Relaxed structures from a DFT study of P on N's site next to interstitial H in GaN (P63mc)

They can include metastable forms and reference structures, such as a clean host or a free molecule. Learned potentials proposed many of the starting structures, and made any amorphous part.

A periodic cell (Ga78HN77P, charge +1), relaxed in HSE06:
157
Lattice="11.1469 -2.7582 5.178 -1.5924 -8.2745 10.356 6.3697 -5.5163 -10.356" pbc="T T T"
N 7.962 -6.428 -8.412
Ga 6.367 -7.341 -7.776
N 9.548 -7.355 -5.819
N 12.73 -7.355 -5.822
N 6.373 -7.338 -5.833
N 4.771 -4.605 -5.794
Ga 6.396 -9.175 -5.231
Ga 9.558 -9.19 -5.181
Ga 4.784 -6.444 -5.165
Ga 7.962 -6.438 -5.17
Ga 11.137 -6.439 -5.185
N 6.408 -9.18 -3.293
N 9.564 -9.191 -3.229
N 12.743 -9.189 -3.235
N 15.922 -9.182 -3.239
N 4.782 -6.457 -3.212
N 7.965 -6.439 -3.223
N 11.148 -6.437 -3.234
N 3.191 -3.698 -3.216
N 6.363 -3.682 -3.222
Ga 4.779 -10.105 -2.852
Ga 7.972 -10.101 -2.593
Ga 11.155 -10.107 -2.59
Ga 14.329 -10.107 -2.597
Ga 6.381 -7.365 -2.582
Ga 9.559 -7.355 -2.59
Ga 12.734 -7.355 -2.595
Ga 15.875 -7.37 -2.551
Ga 4.782 -4.615 -2.581
Ga 7.955 -4.6 -2.594
N 6.473 -12.997 -0.718
N 14.345 -10.101 -0.653
Ga 4.777 -12.288 -0.566
P 4.78 -10.108 -0.594
N 8.048 -10.11 -0.635
N 11.185 -10.115 -0.64
N 9.569 -7.352 -0.635
N 12.748 -7.355 -0.642
N 3.146 -7.308 -0.626
N 6.415 -7.313 -0.625
N 4.787 -4.618 -0.631
N 7.965 -4.581 -0.647
N 11.15 -4.605 -0.649
N 3.21 -1.878 -0.641
Ga 14.309 -11.939 -0.054
Ga 7.976 -11.946 -0.004
Ga 11.149 -11.95 -0.003
Ga 9.623 -9.188 0.006
Ga 12.761 -9.19 0.001
Ga 4.783 -6.451 0.014
Ga 7.996 -6.397 0.002
Ga 11.159 -6.438 -0.003
Ga 14.33 -6.445 0.018
Ga 3.2 -3.703 -0.003
Ga 6.369 -3.68 -0.004
Ga 9.558 -3.689 -0.032
Ga 1.625 -1.003 -0.001
Ga 6.606 -9.081 0.119
H 4.765 -11.595 1.227
N 9.545 -14.708 1.947
N 7.952 -11.943 1.946
N 11.138 -11.949 1.95
N 14.296 -11.94 1.885
N 11.15 -6.446 1.949
N 3.187 -3.676 1.947
N 9.549 -3.718 1.916
N 3.138 -9.153 2.037
N 6.412 -9.158 2.044
N 9.563 -9.195 1.959
N 12.744 -9.196 1.954
N 1.581 -6.42 1.952
N 4.778 -6.436 1.967
N 7.971 -6.434 1.954
N 6.37 -3.676 1.95
N 4.771 -11.91 2.191
Ga 6.41 -12.885 2.624
Ga 9.55 -12.872 2.581
Ga 12.731 -12.863 2.578
Ga 7.989 -10.115 2.633
Ga 11.154 -10.113 2.593
Ga 14.329 -10.122 2.593
Ga 9.558 -7.357 2.592
Ga 12.74 -7.361 2.59
Ga 3.171 -7.309 2.624
Ga 6.382 -7.315 2.631
Ga 1.592 -4.583 2.575
Ga 4.777 -4.591 2.589
Ga 7.954 -4.606 2.584
Ga 11.146 -4.612 2.573
Ga 3.185 -1.843 2.588
Ga 6.353 -1.839 2.582
Ga 4.774 -9.992 2.686
N 14.226 -15.75 4.453
N 9.516 -12.876 4.533
N 12.656 -12.869 4.537
N 11.136 -10.11 4.547
N 9.548 -7.357 4.546
N 12.729 -7.335 4.54
N 1.605 -4.591 4.519
N 4.774 -4.593 4.539
N 7.935 -4.629 4.535
N 11.142 -4.601 4.531
N 6.362 -12.872 4.559
N 1.596 -10.127 4.559
N 4.771 -10.086 4.603
N 7.962 -10.117 4.572
N 3.186 -7.341 4.563
N 6.362 -7.349 4.572
Ga 12.72 -14.705 5.168
Ga 7.946 -11.955 5.195
Ga 4.768 -11.947 5.187
Ga 11.079 -11.95 5.177
Ga 3.168 -9.177 5.204
Ga 6.375 -9.184 5.205
Ga 9.551 -9.19 5.19
Ga 12.708 -9.155 5.18
Ga 1.599 -6.417 5.162
Ga 4.775 -6.422 5.193
Ga 7.955 -6.449 5.19
Ga 11.137 -6.439 5.176
Ga 9.519 -3.752 5.174
Ga 6.362 -3.677 5.171
Ga 14.098 -11.837 5.289
N 12.742 -14.704 7.119
N 7.957 -11.954 7.138
N 11.136 -11.954 7.131
N 3.177 -9.19 7.147
N 6.368 -9.193 7.146
N 9.554 -9.192 7.141
N 1.614 -6.421 7.114
N 4.778 -6.428 7.138
N 7.965 -6.433 7.139
N 11.141 -6.423 7.128
Ga 0.072 -7.409 7.652
Ga 9.546 -12.877 7.76
Ga 12.714 -12.877 7.8
Ga 1.603 -10.139 7.767
Ga 4.772 -10.118 7.765
Ga 7.958 -10.116 7.762
Ga 11.148 -10.115 7.761
Ga 3.197 -7.351 7.773
Ga 6.365 -7.352 7.759
Ga 9.556 -7.353 7.766
N 4.772 -10.119 9.714
N 7.955 -10.117 9.713
N 11.163 -10.125 9.714
N 3.189 -7.357 9.723
N 6.359 -7.356 9.701
N 9.559 -7.358 9.727
Ga 11.147 -11.973 10.335
Ga 6.355 -9.189 10.325
Ga 9.558 -9.221 10.303
Ga 3.187 -9.199 10.35
N 11.156 -11.998 12.28
N 9.556 -9.261 12.275
N 6.342 -9.182 12.281
Ga 7.891 -10.162 12.823

A periodic cell (Ga78HN77P, charge -1), relaxed in HSE06:
157
Lattice="11.1469 -2.7582 5.178 -1.5924 -8.2745 10.356 6.3697 -5.5163 -10.356" pbc="T T T"
N 7.959 -6.436 -8.4
Ga 6.358 -7.358 -7.782
N 6.363 -7.354 -5.834
N 9.568 -7.359 -5.836
N 12.742 -7.348 -5.797
N 4.763 -4.603 -5.833
Ga 6.371 -9.188 -5.176
Ga 9.556 -9.186 -5.169
Ga 7.965 -6.455 -5.234
Ga 4.779 -6.434 -5.183
Ga 11.145 -6.434 -5.185
N 7.969 -6.468 -3.3
N 6.34 -3.658 -3.298
N 6.377 -9.18 -3.222
N 9.555 -9.2 -3.221
N 12.739 -9.195 -3.22
N 15.914 -9.198 -3.235
N 4.788 -6.431 -3.225
N 11.14 -6.448 -3.243
N 3.19 -3.684 -3.226
Ga 7.978 -4.586 -2.83
Ga 4.78 -10.081 -2.571
Ga 7.959 -10.115 -2.591
Ga 11.15 -10.116 -2.589
Ga 14.33 -10.121 -2.588
Ga 9.55 -7.357 -2.592
Ga 12.732 -7.354 -2.584
Ga 15.909 -7.361 -2.603
Ga 6.385 -7.345 -2.592
Ga 4.785 -4.592 -2.594
N 11.256 -4.672 -0.703
N 6.36 -12.871 -0.628
N 4.759 -10.116 -0.618
N 7.955 -10.12 -0.635
N 11.166 -10.133 -0.639
N 14.342 -10.123 -0.635
N 6.345 -7.406 -0.636
N 9.581 -7.435 -0.639
N 12.75 -7.377 -0.634
N 3.19 -7.349 -0.639
N 4.713 -4.59 -0.636
P 8.057 -4.54 -0.613
N 3.181 -1.839 -0.614
Ga 4.767 -11.954 0.002
Ga 11.154 -11.959 -0.006
Ga 14.344 -11.966 -0.001
Ga 7.947 -11.95 -0.003
Ga 6.349 -9.224 0.003
Ga 9.576 -9.244 -0.003
Ga 12.752 -9.204 -0.003
Ga 4.785 -6.429 0.004
Ga 11.148 -6.449 -0.014
Ga 14.325 -6.424 -0.004
Ga 3.138 -3.679 0.005
Ga 1.586 -0.919 0.002
Ga 7.97 -6.634 0.081
Ga 6.198 -3.572 0.082
N 11.153 -11.954 1.946
N 7.96 -11.949 1.95
N 9.564 -9.203 1.95
N 1.608 -6.423 1.932
N 11.143 -6.432 1.949
N 9.553 -14.702 1.953
N 4.769 -11.954 1.955
N 14.331 -11.938 1.954
N 3.177 -9.188 1.952
N 6.362 -9.201 1.951
N 12.743 -9.191 1.951
N 7.953 -6.491 2.017
N 4.78 -6.434 1.959
N 3.17 -3.68 1.956
N 6.316 -3.657 2.02
N 9.543 -3.684 2.094
Ga 6.365 -12.87 2.577
Ga 9.56 -12.867 2.574
Ga 12.748 -12.873 2.581
Ga 4.766 -10.112 2.578
Ga 7.963 -10.105 2.574
Ga 11.156 -10.118 2.584
Ga 14.338 -10.104 2.587
Ga 3.184 -7.351 2.589
Ga 6.352 -7.373 2.619
Ga 9.571 -7.365 2.609
Ga 12.737 -7.348 2.577
Ga 1.584 -4.596 2.596
Ga 4.749 -4.602 2.621
Ga 7.941 -4.61 2.58
Ga 11.165 -4.593 2.62
Ga 3.187 -1.84 2.576
Ga 6.371 -1.819 2.613
N 6.371 -12.867 4.528
N 9.571 -12.875 4.515
N 12.742 -12.868 4.534
N 4.778 -10.102 4.52
N 7.966 -10.094 4.515
N 11.152 -10.113 4.532
N 12.713 -7.354 4.531
N 3.205 -7.349 4.541
N 1.603 -4.577 4.545
N 14.32 -15.621 4.573
N 1.61 -10.102 4.553
N 6.364 -7.36 4.561
N 9.555 -7.357 4.553
N 4.77 -4.6 4.566
N 7.942 -4.611 4.552
N 11.148 -4.606 4.573
Ga 4.753 -11.94 5.123
Ga 7.988 -11.935 5.113
Ga 12.734 -14.698 5.193
Ga 11.154 -11.95 5.167
Ga 14.323 -11.943 5.181
Ga 3.189 -9.189 5.18
Ga 6.367 -9.2 5.173
Ga 9.561 -9.194 5.174
Ga 12.744 -9.189 5.166
Ga 1.618 -6.419 5.169
Ga 4.782 -6.438 5.195
Ga 7.959 -6.442 5.185
Ga 11.136 -6.441 5.192
Ga 6.368 -3.677 5.183
Ga 9.539 -3.684 5.161
N 8.009 -11.927 7.035
N 12.729 -14.7 7.14
N 11.157 -11.947 7.108
N 3.196 -9.189 7.132
N 6.363 -9.197 7.114
N 9.566 -9.191 7.113
N 1.591 -6.434 7.127
N 4.778 -6.439 7.142
N 7.963 -6.446 7.139
N 11.141 -6.441 7.138
Ga 9.561 -12.876 7.743
Ga 7.965 -10.109 7.745
Ga 11.163 -10.106 7.745
Ga 12.73 -12.861 7.785
Ga 1.621 -10.125 7.786
Ga 4.781 -10.117 7.764
Ga -0.009 -7.359 7.766
Ga 3.18 -7.354 7.766
Ga 6.371 -7.366 7.772
Ga 9.555 -7.369 7.786
N 11.224 -10.071 9.667
N 4.725 -10.05 9.719
N 7.956 -9.988 9.654
N 9.574 -7.351 9.732
N 3.17 -7.33 9.719
N 6.367 -7.346 9.722
Ga 6.365 -9.194 10.344
Ga 11.141 -11.91 10.381
Ga 3.156 -9.154 10.36
Ga 9.59 -9.224 10.381
Ga 8.313 -11.754 10.495
H 9.629 -10.993 11.101
N 6.372 -9.197 12.309
N 11.202 -11.977 12.364
N 9.56 -9.133 12.363
Ga 7.975 -10.099 12.977

A periodic cell (Ga78HN77P, charge +1), relaxed in DD-r2SCAN (18.4% exact exchange):
157
Lattice="11.0986 -2.7462 5.1569 -1.5855 -8.2385 10.3138 6.342 -5.4924 -10.3138" pbc="T T T"
N 7.927 -6.398 -8.376
Ga 6.338 -7.308 -7.741
N 6.344 -7.304 -5.807
N 9.505 -7.321 -5.793
N 12.674 -7.321 -5.796
N 4.749 -4.583 -5.769
Ga 6.368 -9.133 -5.208
Ga 9.516 -9.148 -5.157
Ga 11.088 -6.408 -5.161
Ga 4.762 -6.414 -5.141
Ga 7.927 -6.407 -5.146
N 6.38 -9.138 -3.278
N 9.521 -9.148 -3.213
N 12.687 -9.147 -3.219
N 15.852 -9.14 -3.223
N 4.761 -6.427 -3.196
N 7.93 -6.408 -3.207
N 11.098 -6.406 -3.218
N 3.176 -3.68 -3.2
N 6.334 -3.664 -3.206
Ga 4.758 -10.06 -2.839
Ga 7.937 -10.055 -2.58
Ga 11.106 -10.061 -2.577
Ga 14.265 -10.061 -2.583
Ga 6.353 -7.331 -2.569
Ga 9.516 -7.32 -2.576
Ga 12.678 -7.321 -2.582
Ga 4.76 -4.593 -2.568
Ga 7.92 -4.577 -2.58
Ga 15.805 -7.336 -2.539
N 6.443 -12.938 -0.71
P 4.758 -10.063 -0.593
N 8.012 -10.064 -0.629
N 11.136 -10.069 -0.635
N 14.282 -10.055 -0.648
N 3.131 -7.274 -0.621
N 6.386 -7.279 -0.62
N 9.527 -7.318 -0.63
N 12.691 -7.32 -0.637
N 4.766 -4.596 -0.626
N 7.93 -4.559 -0.642
N 11.1 -4.582 -0.644
N 3.196 -1.868 -0.635
Ga 4.755 -12.233 -0.541
Ga 14.246 -11.885 -0.051
Ga 7.941 -11.893 -0.001
Ga 11.1 -11.896 0
Ga 9.581 -9.146 0.009
Ga 12.704 -9.148 0.004
Ga 4.762 -6.421 0.016
Ga 7.961 -6.367 0.005
Ga 11.11 -6.408 0
Ga 14.267 -6.415 0.021
Ga 3.185 -3.685 0
Ga 6.341 -3.662 -0.001
Ga 1.618 -0.997 0.002
Ga 6.575 -9.04 0.12
H 4.742 -11.528 1.226
N 9.502 -14.642 1.942
N 7.916 -11.888 1.94
N 11.088 -11.894 1.944
N 14.233 -11.885 1.879
N 12.687 -9.154 1.948
N 1.574 -6.39 1.947
N 7.935 -6.404 1.949
N 11.101 -6.416 1.943
N 3.172 -3.658 1.941
N 6.341 -3.658 1.945
N 9.507 -3.698 1.912
N 9.521 -9.152 1.954
N 3.124 -9.112 2.032
N 6.383 -9.116 2.038
N 4.757 -6.406 1.961
N 4.75 -11.857 2.182
Ga 6.381 -12.827 2.615
Ga 9.508 -12.814 2.573
Ga 12.675 -12.805 2.57
Ga 7.953 -10.069 2.625
Ga 11.104 -10.067 2.585
Ga 14.265 -10.076 2.585
Ga 3.156 -7.275 2.617
Ga 6.354 -7.281 2.623
Ga 9.516 -7.323 2.585
Ga 12.684 -7.326 2.582
Ga 1.584 -4.561 2.567
Ga 4.755 -4.569 2.581
Ga 7.919 -4.583 2.577
Ga 11.097 -4.59 2.566
Ga 3.17 -1.833 2.581
Ga 6.325 -1.828 2.574
Ga 4.752 -9.945 2.681
N 14.164 -15.678 4.44
N 6.333 -12.814 4.542
N 9.473 -12.818 4.516
N 12.6 -12.81 4.522
N 1.588 -10.081 4.544
N 11.086 -10.064 4.531
N 3.171 -7.307 4.548
N 9.506 -7.323 4.53
N 12.673 -7.301 4.524
N 1.597 -4.57 4.503
N 4.752 -4.571 4.523
N 7.899 -4.607 4.519
N 11.093 -4.579 4.515
N 7.926 -10.07 4.556
N 4.749 -10.04 4.588
N 6.333 -7.315 4.555
Ga 12.663 -14.639 5.15
Ga 1.591 -6.388 5.145
Ga 4.746 -11.893 5.169
Ga 7.91 -11.9 5.176
Ga 11.03 -11.895 5.159
Ga 3.153 -9.135 5.186
Ga 6.347 -9.142 5.187
Ga 9.508 -9.148 5.172
Ga 12.652 -9.113 5.161
Ga 4.753 -6.392 5.175
Ga 7.919 -6.419 5.172
Ga 11.088 -6.409 5.157
Ga 6.333 -3.659 5.153
Ga 9.476 -3.734 5.156
Ga 14.038 -11.784 5.27
N 12.685 -14.638 7.092
N 7.921 -11.9 7.111
N 11.087 -11.9 7.104
N 6.339 -9.151 7.119
N 3.162 -9.147 7.121
N 9.511 -9.15 7.114
N 1.605 -6.391 7.089
N 4.756 -6.398 7.111
N 7.929 -6.403 7.113
N 11.092 -6.393 7.102
Ga 0.067 -7.374 7.627
Ga 9.503 -12.819 7.732
Ga 1.595 -10.093 7.739
Ga 4.75 -10.071 7.737
Ga 7.922 -10.07 7.733
Ga 11.099 -10.069 7.732
Ga 3.181 -7.317 7.745
Ga 6.337 -7.318 7.73
Ga 9.514 -7.319 7.737
Ga 12.657 -12.819 7.772
N 4.751 -10.073 9.678
N 7.919 -10.071 9.676
N 11.114 -10.079 9.677
N 3.174 -7.323 9.686
N 6.33 -7.322 9.664
N 9.517 -7.324 9.689
Ga 7.931 -11.908 10.286
Ga 11.098 -11.918 10.297
Ga 3.173 -9.157 10.311
Ga 9.516 -9.179 10.263
Ga 6.327 -9.147 10.287
N 11.106 -11.943 12.234
N 9.514 -9.218 12.224
N 6.315 -9.14 12.235
Ga 7.858 -10.114 12.776

A periodic cell (Ga78HN77P, charge -1), relaxed in DD-r2SCAN (18.4% exact exchange):
157
Lattice="11.0986 -2.7462 5.1569 -1.5855 -8.2385 10.3138 6.342 -5.4924 -10.3138" pbc="T T T"
N 7.926 -6.408 -8.365
Ga 6.332 -7.325 -7.748
N 6.337 -7.322 -5.809
N 9.528 -7.326 -5.811
N 12.689 -7.315 -5.773
N 4.744 -4.582 -5.808
Ga 6.345 -9.149 -5.153
Ga 4.76 -6.406 -5.16
Ga 7.931 -6.426 -5.211
Ga 11.099 -6.405 -5.162
Ga 9.517 -9.145 -5.146
N 7.936 -6.44 -3.286
N 6.314 -3.642 -3.284
N 9.515 -9.16 -3.207
N 12.686 -9.155 -3.205
N 15.846 -9.158 -3.22
N 6.351 -9.14 -3.208
N 4.769 -6.403 -3.211
N 11.093 -6.42 -3.228
N 3.178 -3.667 -3.212
Ga 7.945 -4.566 -2.816
Ga 7.926 -10.07 -2.579
Ga 11.103 -10.072 -2.576
Ga 14.27 -10.077 -2.575
Ga 4.761 -10.037 -2.559
Ga 6.359 -7.313 -2.58
Ga 9.51 -7.325 -2.58
Ga 12.678 -7.322 -2.571
Ga 15.841 -7.329 -2.59
Ga 4.766 -4.571 -2.582
N 11.21 -4.653 -0.7
N 6.334 -12.815 -0.623
N 4.739 -10.072 -0.615
N 7.922 -10.076 -0.631
N 11.119 -10.089 -0.635
N 14.281 -10.079 -0.63
N 6.319 -7.374 -0.633
N 9.541 -7.403 -0.635
N 3.178 -7.317 -0.636
N 12.697 -7.345 -0.63
N 4.694 -4.569 -0.632
P 8.022 -4.521 -0.61
N 3.168 -1.831 -0.61
Ga 4.747 -11.902 0.004
Ga 7.914 -11.897 -0.001
Ga 11.107 -11.907 -0.004
Ga 14.284 -11.915 0
Ga 6.323 -9.184 0.004
Ga 9.536 -9.203 -0.001
Ga 12.698 -9.164 -0.001
Ga 4.765 -6.401 0.005
Ga 11.101 -6.421 -0.013
Ga 14.264 -6.395 -0.002
Ga 3.126 -3.662 0.006
Ga 1.58 -0.914 0.004
Ga 7.938 -6.604 0.082
Ga 6.173 -3.556 0.084
N 9.513 -14.638 1.946
N 4.749 -11.902 1.949
N 7.927 -11.897 1.943
N 11.106 -11.901 1.939
N 14.271 -11.886 1.948
N 6.335 -9.161 1.944
N 9.524 -9.163 1.943
N 12.69 -9.151 1.944
N 3.164 -9.148 1.945
N 1.603 -6.395 1.925
N 11.096 -6.403 1.942
N 3.158 -3.663 1.949
N 7.92 -6.463 2.011
N 4.761 -6.405 1.952
N 6.29 -3.641 2.014
N 9.504 -3.667 2.087
Ga 6.339 -12.814 2.568
Ga 9.52 -12.81 2.565
Ga 12.694 -12.817 2.572
Ga 4.746 -10.067 2.569
Ga 7.929 -10.061 2.565
Ga 11.109 -10.073 2.575
Ga 14.277 -10.06 2.578
Ga 3.171 -7.319 2.58
Ga 6.325 -7.34 2.61
Ga 9.531 -7.333 2.6
Ga 12.683 -7.316 2.568
Ga 1.579 -4.576 2.587
Ga 4.73 -4.582 2.612
Ga 7.908 -4.589 2.573
Ga 11.118 -4.573 2.612
Ga 3.175 -1.832 2.567
Ga 6.345 -1.811 2.605
N 6.345 -12.811 4.511
N 9.531 -12.819 4.498
N 12.689 -12.812 4.516
N 1.604 -10.057 4.536
N 4.758 -10.057 4.503
N 11.105 -10.068 4.514
N 7.933 -10.05 4.498
N 3.194 -7.316 4.524
N 6.338 -7.328 4.543
N 9.515 -7.325 4.536
N 12.659 -7.322 4.514
N 1.598 -4.556 4.528
N 4.751 -4.58 4.549
N 7.909 -4.59 4.536
N 14.259 -15.553 4.556
N 11.101 -4.586 4.556
Ga 4.734 -11.888 5.103
Ga 7.955 -11.883 5.093
Ga 11.107 -11.898 5.148
Ga 12.69 -9.149 5.146
Ga 1.614 -6.39 5.15
Ga 9.499 -3.668 5.143
Ga 12.68 -14.633 5.174
Ga 14.262 -11.891 5.161
Ga 6.34 -9.16 5.153
Ga 9.521 -9.154 5.154
Ga 3.176 -9.148 5.16
Ga 4.763 -6.409 5.176
Ga 7.926 -6.414 5.166
Ga 11.089 -6.413 5.173
Ga 6.342 -3.661 5.164
N 7.976 -11.875 7.006
N 12.675 -14.636 7.113
N 11.11 -11.894 7.08
N 6.336 -9.157 7.086
N 9.527 -9.15 7.084
N 3.183 -9.149 7.105
N 1.586 -6.406 7.1
N 4.759 -6.411 7.114
N 7.93 -6.418 7.112
N 11.094 -6.413 7.111
Ga 9.522 -12.82 7.712
Ga 4.761 -10.072 7.734
Ga 7.933 -10.065 7.714
Ga 11.116 -10.062 7.714
Ga -0.007 -7.326 7.737
Ga 3.168 -7.321 7.736
Ga 6.345 -7.334 7.742
Ga 12.676 -12.804 7.756
Ga 1.616 -10.08 7.756
Ga 9.515 -7.337 7.756
N 11.179 -10.026 9.627
N 7.921 -9.943 9.615
N 4.706 -10.006 9.68
N 3.158 -7.297 9.681
N 6.341 -7.314 9.684
N 9.534 -7.32 9.695
Ga 11.092 -11.856 10.341
Ga 6.338 -9.153 10.304
Ga 9.551 -9.186 10.341
Ga 3.144 -9.113 10.319
Ga 8.276 -11.703 10.453
H 9.587 -10.946 11.041
N 11.154 -11.924 12.315
N 6.346 -9.157 12.26
N 9.52 -9.093 12.314
Ga 7.941 -10.054 12.926

A periodic cell (Ga78HN77P, charge +1), relaxed in r2SCAN:
157
Lattice="11.1433 -2.7573 5.1844 -1.5919 -8.2718 10.3687 6.3676 -5.5145 -10.3687" pbc="T T T"
N 7.959 -6.424 -8.421
Ga 6.364 -7.337 -7.781
N 9.544 -7.35 -5.824
N 12.726 -7.351 -5.828
N 6.37 -7.333 -5.838
N 4.768 -4.601 -5.799
Ga 6.393 -9.17 -5.234
Ga 9.554 -9.184 -5.183
Ga 4.781 -6.44 -5.167
Ga 7.959 -6.433 -5.172
Ga 11.133 -6.434 -5.187
N 6.405 -9.175 -3.295
N 9.559 -9.185 -3.231
N 12.738 -9.184 -3.237
N 15.916 -9.177 -3.241
N 4.78 -6.452 -3.214
N 7.962 -6.434 -3.225
N 11.143 -6.432 -3.236
N 3.189 -3.694 -3.218
N 6.36 -3.679 -3.224
Ga 4.777 -10.1 -2.849
Ga 7.968 -10.095 -2.592
Ga 11.15 -10.101 -2.589
Ga 14.323 -10.102 -2.596
Ga 6.378 -7.36 -2.582
Ga 12.729 -7.35 -2.594
Ga 9.555 -7.35 -2.589
Ga 4.78 -4.611 -2.581
Ga 7.952 -4.596 -2.593
Ga 15.868 -7.366 -2.55
N 6.47 -12.991 -0.715
N 14.339 -10.095 -0.652
P 4.777 -10.103 -0.597
N 8.045 -10.105 -0.634
N 11.181 -10.109 -0.639
N 3.145 -7.303 -0.626
N 6.412 -7.308 -0.624
N 9.565 -7.347 -0.634
N 12.742 -7.35 -0.641
N 4.785 -4.614 -0.631
N 7.962 -4.577 -0.646
N 11.145 -4.6 -0.648
N 3.209 -1.875 -0.64
Ga 4.774 -12.281 -0.543
Ga 14.304 -11.933 -0.05
Ga 7.973 -11.94 0.001
Ga 11.145 -11.944 0.001
Ga 9.619 -9.183 0.01
Ga 12.756 -9.185 0.005
Ga 4.781 -6.446 0.017
Ga 7.993 -6.393 0.006
Ga 11.154 -6.433 0.001
Ga 14.325 -6.44 0.022
Ga 3.198 -3.7 0.001
Ga 6.366 -3.677 0.001
Ga 1.624 -1.001 0.003
Ga 6.599 -9.078 0.12
H 4.762 -11.594 1.231
N 14.29 -11.933 1.889
N 9.545 -3.713 1.921
N 9.541 -14.701 1.951
N 7.949 -11.936 1.95
N 11.133 -11.942 1.954
N 6.409 -9.153 2.047
N 9.559 -9.189 1.963
N 12.739 -9.191 1.957
N 3.136 -9.148 2.041
N 1.58 -6.416 1.956
N 4.776 -6.432 1.97
N 7.967 -6.429 1.958
N 11.145 -6.441 1.953
N 3.185 -3.673 1.951
N 6.367 -3.673 1.954
N 4.769 -11.905 2.2
Ga 6.408 -12.88 2.632
Ga 9.547 -12.865 2.588
Ga 12.726 -12.856 2.585
Ga 7.985 -10.109 2.639
Ga 11.149 -10.107 2.6
Ga 14.323 -10.116 2.6
Ga 9.554 -7.352 2.599
Ga 12.735 -7.356 2.597
Ga 3.169 -7.304 2.631
Ga 6.379 -7.31 2.638
Ga 1.59 -4.579 2.582
Ga 4.774 -4.588 2.596
Ga 7.951 -4.601 2.592
Ga 11.142 -4.608 2.581
Ga 3.184 -1.84 2.596
Ga 6.351 -1.836 2.589
Ga 4.771 -9.986 2.694
N 14.22 -15.742 4.463
N 9.512 -12.869 4.54
N 12.651 -12.862 4.545
N 12.725 -7.331 4.547
N 1.604 -4.588 4.526
N 4.772 -4.589 4.546
N 7.931 -4.625 4.542
N 11.138 -4.598 4.538
N 6.359 -12.866 4.567
N 1.594 -10.121 4.567
N 4.768 -10.081 4.611
N 7.958 -10.111 4.579
N 11.131 -10.104 4.554
N 9.544 -7.353 4.553
N 3.184 -7.336 4.571
N 6.358 -7.345 4.578
Ga 12.714 -14.698 5.179
Ga 4.765 -11.941 5.197
Ga 7.942 -11.948 5.205
Ga 11.075 -11.943 5.188
Ga 3.166 -9.172 5.214
Ga 6.372 -9.179 5.215
Ga 9.547 -9.185 5.199
Ga 12.703 -9.15 5.19
Ga 1.597 -6.413 5.173
Ga 4.772 -6.418 5.203
Ga 7.951 -6.445 5.2
Ga 11.133 -6.435 5.186
Ga 6.359 -3.674 5.182
Ga 9.515 -3.75 5.185
Ga 14.097 -11.833 5.298
N 12.736 -14.697 7.13
N 7.953 -11.948 7.148
N 11.131 -11.948 7.141
N 1.612 -6.416 7.126
N 4.775 -6.424 7.148
N 7.961 -6.429 7.149
N 11.137 -6.419 7.138
N 3.175 -9.184 7.158
N 6.365 -9.188 7.156
N 9.549 -9.187 7.15
Ga 0.066 -7.402 7.668
Ga 9.542 -12.871 7.774
Ga 12.708 -12.87 7.814
Ga 1.601 -10.133 7.781
Ga 4.77 -10.112 7.779
Ga 7.954 -10.11 7.774
Ga 11.144 -10.109 7.773
Ga 3.194 -7.347 7.787
Ga 6.362 -7.348 7.772
Ga 9.552 -7.348 7.778
N 4.77 -10.114 9.728
N 7.951 -10.112 9.725
N 11.159 -10.119 9.726
N 3.187 -7.352 9.737
N 6.356 -7.352 9.715
N 9.555 -7.352 9.738
Ga 7.963 -11.956 10.342
Ga 6.353 -9.184 10.343
Ga 9.554 -9.215 10.317
Ga 11.142 -11.966 10.352
Ga 3.186 -9.194 10.368
N 11.151 -11.991 12.298
N 9.552 -9.254 12.285
N 6.34 -9.177 12.299
Ga 7.891 -10.154 12.845
